Relaxed surfaces of TaNi5Be2 (P4/mmm)

Miller indices refer to the conventional cell with roughly a = 3.6 Å, c = 6.3 Å. A slab's termination, or an adsorbate's site, needn't be the most stable one. Unless it was free, the lattice is the bulk crystal's, which may come from another functional.

A (112) slab (8 Be, 20 Ni and 4 Ta atoms), relaxed in RPBE:
32
Lattice="5.2168 0 0 0 8.2822 0 0 0 21.2817" pbc="T T F"
Ni 1.311 2.818 7.502
Ni 3.906 2.818 7.502
Be 0 0.839 7.606
Be 2.608 0.897 7.569
Ni 2.608 5.065 7.635
Ni 1.334 7.286 7.737
Ni 3.883 7.286 7.737
Ta 0 5.077 7.765
Ni 1.297 1.125 9.448
Ni 3.92 1.125 9.448
Be 0 7.483 9.469
Ta 2.608 3.402 9.554
Be 2.608 7.508 9.554
Ni 0 3.366 9.654
Ni 1.304 5.617 9.874
Ni 3.912 5.617 9.874
Ni 1.304 7.729 11.408
Ni 3.913 7.729 11.408
Ni 2.608 1.698 11.627
Ta 0 1.661 11.728
Be 0 5.838 11.728
Ni 1.312 3.939 11.834
Ni 3.905 3.939 11.834
Be 2.608 5.863 11.812
Ni 1.275 6.061 13.544
Ni 3.942 6.061 13.544
Ta 2.608 8.269 13.516
Ni 0 8.281 13.647
Be 0 4.166 13.713
Be 2.608 4.225 13.675
Ni 1.298 2.246 13.779
Ni 3.919 2.246 13.779

A (112) slab with H added as an adsorbate (8 Be, 1 H, 20 Ni and 4 Ta atoms), relaxed in RPBE with the first 16 atoms held:
33
Lattice="5.2168 0 0 0 8.2822 0 0 0 21.2817" pbc="T T F"
Be 2.608 0.897 6.319
Ni 1.311 2.818 6.252
Ni 3.906 2.818 6.252
Be 0 0.839 6.356
Ni 2.608 5.065 6.385
Ta 0 5.077 6.515
Ni 1.334 7.286 6.487
Ni 3.883 7.286 6.487
Ni 1.297 1.125 8.198
Ni 3.92 1.125 8.198
Be 0 7.483 8.219
Ta 2.608 3.402 8.304
Be 2.608 7.508 8.304
Ni 0 3.366 8.404
Ni 1.304 5.617 8.624
Ni 3.912 5.617 8.624
Ni 1.3 7.733 10.168
Ni 3.916 7.733 10.168
Ni 2.608 1.704 10.37
Ta 0 1.68 10.469
Be 0 5.852 10.458
Ni 1.301 3.955 10.586
Ni 3.915 3.955 10.586
Be 2.608 5.879 10.585
Ta 2.608 0.003 12.271
Ni 1.256 6.089 12.324
Ni 3.961 6.089 12.324
Ni 0 0.033 12.378
Be 2.608 4.229 12.391
Ni 1.296 2.264 12.518
Ni 3.921 2.264 12.518
Be 0 4.207 12.517
H 0 5.625 13.387

A (112) slab with H added as an adsorbate (8 Be, 1 H, 20 Ni and 4 Ta atoms), relaxed in RPBE with the first 16 atoms held:
33
Lattice="5.2168 0 0 0 8.2822 0 0 0 21.2817" pbc="T T F"
Be 2.608 0.897 6.319
Ni 1.311 2.818 6.252
Ni 3.906 2.818 6.252
Be 0 0.839 6.356
Ni 2.608 5.065 6.385
Ta 0 5.077 6.515
Ni 1.334 7.286 6.487
Ni 3.883 7.286 6.487
Ni 1.297 1.125 8.198
Ni 3.92 1.125 8.198
Be 0 7.483 8.219
Ta 2.608 3.402 8.304
Be 2.608 7.508 8.304
Ni 0 3.366 8.404
Ni 1.304 5.617 8.624
Ni 3.912 5.617 8.624
Ni 1.305 7.736 10.157
Ni 3.912 7.736 10.157
Ni 2.608 1.703 10.373
Ta 0 1.672 10.473
Be 0 5.852 10.466
Ni 1.305 3.951 10.592
Ni 3.911 3.951 10.592
Be 2.608 5.878 10.578
Ni 1.262 6.035 12.335
Ni 3.955 6.035 12.335
Ta 2.608 8.249 12.265
Be 2.608 4.2 12.418
Ni 0 8.247 12.405
Ni 1.302 2.219 12.533
Ni 3.915 2.219 12.533
Be 0 4.119 12.46
H 0 6.687 13.309

A (112) slab with H added as an adsorbate (8 Be, 1 H, 20 Ni and 4 Ta atoms), relaxed in RPBE with the first 16 atoms held:
33
Lattice="5.2168 0 0 0 8.2822 0 0 0 21.2817" pbc="T T F"
Be 2.608 0.897 6.319
Ni 1.311 2.818 6.252
Ni 3.906 2.818 6.252
Be 0 0.839 6.356
Ni 2.608 5.065 6.385
Ta 0 5.077 6.515
Ni 1.334 7.286 6.487
Ni 3.883 7.286 6.487
Ni 1.297 1.125 8.198
Ni 3.92 1.125 8.198
Be 0 7.483 8.219
Ta 2.608 3.402 8.304
Be 2.608 7.508 8.304
Ni 0 3.366 8.404
Ni 1.304 5.617 8.624
Ni 3.912 5.617 8.624
Ni 1.302 7.734 10.167
Ni 3.908 7.736 10.154
Ni 2.618 1.702 10.378
Ta 0.008 1.668 10.473
Be 5.216 5.852 10.467
Ni 1.309 3.934 10.574
Ni 3.911 3.96 10.6
Be 2.611 5.87 10.556
Ni 1.276 6.021 12.276
Ni 3.945 6.006 12.321
Ta 2.62 8.237 12.289
Be 0.02 4.119 12.449
Be 2.591 4.181 12.417
Ni 0.021 8.234 12.402
Ni 1.307 2.206 12.534
Ni 3.922 2.232 12.533
H 4.137 7.303 13.394

A (112) slab with H added as an adsorbate (8 Be, 1 H, 20 Ni and 4 Ta atoms), relaxed in RPBE with the first 16 atoms held:
33
Lattice="5.2168 0 0 0 8.2822 0 0 0 21.2817" pbc="T T F"
Be 2.608 0.897 6.319
Ni 1.311 2.818 6.252
Ni 3.906 2.818 6.252
Be 0 0.839 6.356
Ni 2.608 5.065 6.385
Ta 0 5.077 6.515
Ni 1.334 7.286 6.487
Ni 3.883 7.286 6.487
Ni 1.297 1.125 8.198
Ni 3.92 1.125 8.198
Be 0 7.483 8.219
Ta 2.608 3.402 8.304
Be 2.608 7.508 8.304
Ni 0 3.366 8.404
Ni 1.304 5.617 8.624
Ni 3.912 5.617 8.624
Ni 1.302 7.719 10.188
Ni 3.912 7.738 10.157
Ni 2.607 1.699 10.37
Ta 5.211 1.674 10.468
Be 5.213 5.834 10.465
Ni 1.307 3.931 10.557
Ni 3.902 3.957 10.611
Be 2.608 5.86 10.552
Ta 2.619 0.025 12.282
Ni 1.266 6.116 12.309
Ni 3.945 6.101 12.272
Ni 5.211 0.025 12.386
Be 2.549 4.266 12.443
Ni 1.298 2.244 12.51
Ni 3.919 2.284 12.523
Be 0.054 4.221 12.497
H 1.25 5.002 13.446

A (112) slab with N added as an adsorbate (8 Be, 1 N, 20 Ni and 4 Ta atoms), relaxed in RPBE with the first 16 atoms held:
33
Lattice="5.2168 0 0 0 8.2822 0 0 0 21.2817" pbc="T T F"
Be 2.608 0.897 6.319
Ni 1.311 2.818 6.252
Ni 3.906 2.818 6.252
Be 0 0.839 6.356
Ni 2.608 5.065 6.385
Ta 0 5.077 6.515
Ni 1.334 7.286 6.487
Ni 3.883 7.286 6.487
Ni 1.297 1.125 8.198
Ni 3.92 1.125 8.198
Be 0 7.483 8.219
Ta 2.608 3.402 8.304
Be 2.608 7.508 8.304
Ni 0 3.366 8.404
Ni 1.304 5.617 8.624
Ni 3.912 5.617 8.624
Ni 3.91 7.754 10.14
Ni 1.301 7.727 10.163
Ni 2.603 1.709 10.369
Be 0.002 5.861 10.424
Ta 0.006 1.678 10.47
Be 2.612 5.879 10.511
Ni 3.916 3.95 10.603
Ni 1.324 3.957 10.615
Ni 3.964 6.155 12.197
Ta 2.588 0.023 12.261
Ni 1.278 6.057 12.27
Ni 0.005 0.013 12.375
Ni 3.913 2.177 12.515
Ni 1.267 2.263 12.58
Be 2.814 4.256 12.558
Be 5.017 4.209 12.658
N 1.316 4.215 12.994

A (112) slab with N added as an adsorbate (8 Be, 1 N, 20 Ni and 4 Ta atoms), relaxed in RPBE with the first 16 atoms held:
33
Lattice="5.2168 0 0 0 8.2822 0 0 0 21.2817" pbc="T T F"
Be 2.608 0.897 6.319
Ni 1.311 2.818 6.252
Ni 3.906 2.818 6.252
Be 0 0.839 6.356
Ni 2.608 5.065 6.385
Ta 0 5.077 6.515
Ni 1.334 7.286 6.487
Ni 3.883 7.286 6.487
Ni 1.297 1.125 8.198
Ni 3.92 1.125 8.198
Be 0 7.483 8.219
Ta 2.608 3.402 8.304
Be 2.608 7.508 8.304
Ni 0 3.366 8.404
Ni 1.304 5.617 8.624
Ni 3.912 5.617 8.624
Ni 3.949 7.742 10.155
Ni 1.324 7.751 10.168
Ni 2.596 1.701 10.369
Be 0.007 5.854 10.444
Ta 5.192 1.681 10.455
Be 2.613 5.882 10.531
Ni 1.306 3.933 10.585
Ni 3.894 3.957 10.564
Ni 1.283 6.071 12.246
Ni 3.96 6.059 12.253
Be 0.002 4.2 12.406
Be 2.582 4.253 12.403
Ta 2.62 8.28 12.396
Ni 5.193 0.036 12.484
Ni 3.866 2.332 12.491
Ni 1.254 2.347 12.594
N 1.338 0.777 13.587
